Relaxed structures: Ag2HgSnTe4

In Ag2HgSnTe4, one Hg atom in 4 was replaced by Li, Cd or In. All runs used one cell of 32 atoms, in which the atoms and the lattice relaxed.

Ag2HgSnTe4 (I-42m), relaxed in PBEsol:
{"group": "I-42m", "cell": {"a": 6.496, "c": 12.485}, "sites": [["Ag", "4d", 0, 0.5, 0.25], ["Hg", "2a", 0, 0, 0], ["Sn", "2b", 0, 0, 0.5], ["Te", "8i", 0.2481, 0.2481, 0.6322]]}

Ag2HgSnTe4 (I-42m), relaxed in r2SCAN+D3(BJ)-ATM:
{"group": "I-42m", "cell": {"a": 6.489, "c": 12.766}, "sites": [["Ag", "4d", 0, 0.5, 0.25], ["Hg", "2a", 0, 0, 0], ["Sn", "2b", 0, 0, 0.5], ["Te", "8i", 0.2452, 0.2452, 0.6295]]}

Li substituting for Hg in Ag2HgSnTe4 (I-42m), 1 in 4, relaxed in r2SCAN:
{"group": "I-4m2", "cell": {"a": 9.179, "c": 25.567}, "sites": [["Ag", "16j", 0.2464, 0.2512, 0.1235], ["Hg", "2b", 0, 0, 0.5], ["Hg", "2c", 0, 0.5, 0.25], ["Hg", "2d", 0, 0.5, 0.75], ["Li", "2a", 0, 0, 0], ["Sn", "4e", 0, 0, 0.2497], ["Sn", "4f", 0, 0.5, 0.0027], ["Te", "8i", 0, 0.2449, 0.315], ["Te", "8i", 0, 0.2456, 0.8154], ["Te", "8i", 0, 0.2494, 0.0622], ["Te", "8i", 0, 0.2564, 0.5644]]}

Li substituting for Hg in Ag2HgSnTe4 (I-42m), 1 in 4, relaxed in PBEsol:
{"group": "I-4m2", "cell": {"a": 9.108, "c": 25.135}, "sites": [["Ag", "16j", 0.2469, 0.2511, 0.1237], ["Hg", "2b", 0, 0, 0.5], ["Hg", "2c", 0, 0.5, 0.25], ["Hg", "2d", 0, 0.5, 0.75], ["Li", "2a", 0, 0, 0], ["Sn", "4e", 0, 0, 0.2495], ["Sn", "4f", 0, 0.5, 0.0025], ["Te", "8i", 0, 0.2471, 0.3161], ["Te", "8i", 0, 0.2471, 0.0632], ["Te", "8i", 0, 0.2481, 0.8165], ["Te", "8i", 0, 0.2539, 0.5655]]}

Li substituting for Hg in Ag2HgSnTe4 (I-42m), 1 in 4, relaxed in r2SCAN+D3(BJ)-ATM:
{"group": "I-4m2", "cell": {"a": 9.132, "c": 25.424}, "sites": [["Ag", "16j", 0.246, 0.251, 0.1235], ["Hg", "2b", 0, 0, 0.5], ["Hg", "2c", 0, 0.5, 0.25], ["Hg", "2d", 0, 0.5, 0.75], ["Li", "2a", 0, 0, 0], ["Sn", "4e", 0, 0, 0.2498], ["Sn", "4f", 0, 0.5, 0.0026], ["Te", "8i", 0, 0.2454, 0.3152], ["Te", "8i", 0, 0.2458, 0.8154], ["Te", "8i", 0, 0.2481, 0.0619], ["Te", "8i", 0, 0.256, 0.5646]]}

Cd substituting for Hg in Ag2HgSnTe4 (I-42m), 1 in 4, relaxed in r2SCAN:
{"group": "I-4m2", "cell": {"a": 9.21, "c": 25.724}, "sites": [["Ag", "16j", 0.2499, 0.25, 0.125], ["Cd", "2a", 0, 0, 0], ["Hg", "2b", 0, 0, 0.5], ["Hg", "2c", 0, 0.5, 0.25], ["Hg", "2d", 0, 0.5, 0.75], ["Sn", "4e", 0, 0, 0.25], ["Sn", "4f", 0, 0.5, 0.5003], ["Te", "8i", 0, 0.2448, 0.3146], ["Te", "8i", 0, 0.2449, 0.8146], ["Te", "8i", 0, 0.2548, 0.5648], ["Te", "8i", 0, 0.2551, 0.0643]]}

Cd substituting for Hg in Ag2HgSnTe4 (I-42m), 1 in 4, relaxed in PBEsol:
{"group": "I-4m2", "cell": {"a": 9.178, "c": 25.009}, "sites": [["Ag", "16j", 0.2499, 0.2501, 0.125], ["Cd", "2a", 0, 0, 0], ["Hg", "2b", 0, 0, 0.5], ["Hg", "2c", 0, 0.5, 0.25], ["Hg", "2d", 0, 0.5, 0.75], ["Sn", "4e", 0, 0, 0.25], ["Sn", "4f", 0, 0.5, 0.5004], ["Te", "8i", 0, 0.2481, 0.316], ["Te", "8i", 0, 0.2482, 0.8161], ["Te", "8i", 0, 0.2515, 0.5663], ["Te", "8i", 0, 0.2518, 0.0658]]}

Cd substituting for Hg in Ag2HgSnTe4 (I-42m), 1 in 4, relaxed in r2SCAN+D3(BJ)-ATM:
{"group": "I-4m2", "cell": {"a": 9.169, "c": 25.573}, "sites": [["Ag", "16j", 0.2498, 0.25, 0.125], ["Cd", "2a", 0, 0, 0], ["Hg", "2b", 0, 0, 0.5], ["Hg", "2c", 0, 0.5, 0.25], ["Hg", "2d", 0, 0.5, 0.75], ["Sn", "4e", 0, 0, 0.25], ["Sn", "4f", 0, 0.5, 0.5003], ["Te", "8i", 0, 0.2452, 0.3147], ["Te", "8i", 0, 0.2452, 0.8147], ["Te", "8i", 0, 0.2544, 0.5649], ["Te", "8i", 0, 0.2548, 0.0644]]}

In substituting for Hg in Ag2HgSnTe4 (I-42m), 1 in 4, relaxed in r2SCAN:
{"group": "I-4m2", "cell": {"a": 9.268, "c": 25.558}, "sites": [["Ag", "16j", 0.2476, 0.2505, 0.8742], ["Hg", "2b", 0, 0, 0.5], ["Hg", "2c", 0, 0.5, 0.25], ["Hg", "2d", 0, 0.5, 0.75], ["In", "2a", 0, 0, 0], ["Sn", "4e", 0, 0, 0.2517], ["Sn", "4f", 0, 0.5, 0.5024], ["Te", "8i", 0, 0.2441, 0.8136], ["Te", "8i", 0, 0.2475, 0.3157], ["Te", "8i", 0, 0.2515, 0.0646], ["Te", "8i", 0, 0.252, 0.5658]]}

In substituting for Hg in Ag2HgSnTe4 (I-42m), 1 in 4, relaxed in PBEsol:
{"group": "I-4m2", "cell": {"a": 9.216, "c": 24.98}, "sites": [["Ag", "16j", 0.248, 0.2505, 0.8743], ["Hg", "2b", 0, 0, 0.5], ["Hg", "2c", 0, 0.5, 0.25], ["Hg", "2d", 0, 0.5, 0.75], ["In", "2a", 0, 0, 0], ["Sn", "4e", 0, 0, 0.2515], ["Sn", "4f", 0, 0.5, 0.5024], ["Te", "8i", 0, 0.2463, 0.8149], ["Te", "8i", 0, 0.2494, 0.3167], ["Te", "8i", 0, 0.25, 0.5668], ["Te", "8i", 0, 0.2511, 0.0661]]}

In substituting for Hg in Ag2HgSnTe4 (I-42m), 1 in 4, relaxed in r2SCAN+D3(BJ)-ATM:
{"group": "I-4m2", "cell": {"a": 9.231, "c": 25.382}, "sites": [["Ag", "16j", 0.2475, 0.2504, 0.8742], ["Hg", "2b", 0, 0, 0.5], ["Hg", "2c", 0, 0.5, 0.25], ["Hg", "2d", 0, 0.5, 0.75], ["In", "2a", 0, 0, 0], ["Sn", "4e", 0, 0, 0.2518], ["Sn", "4f", 0, 0.5, 0.5024], ["Te", "8i", 0, 0.2443, 0.8136], ["Te", "8i", 0, 0.2479, 0.3159], ["Te", "8i", 0, 0.2514, 0.0648], ["Te", "8i", 0, 0.2516, 0.5659]]}
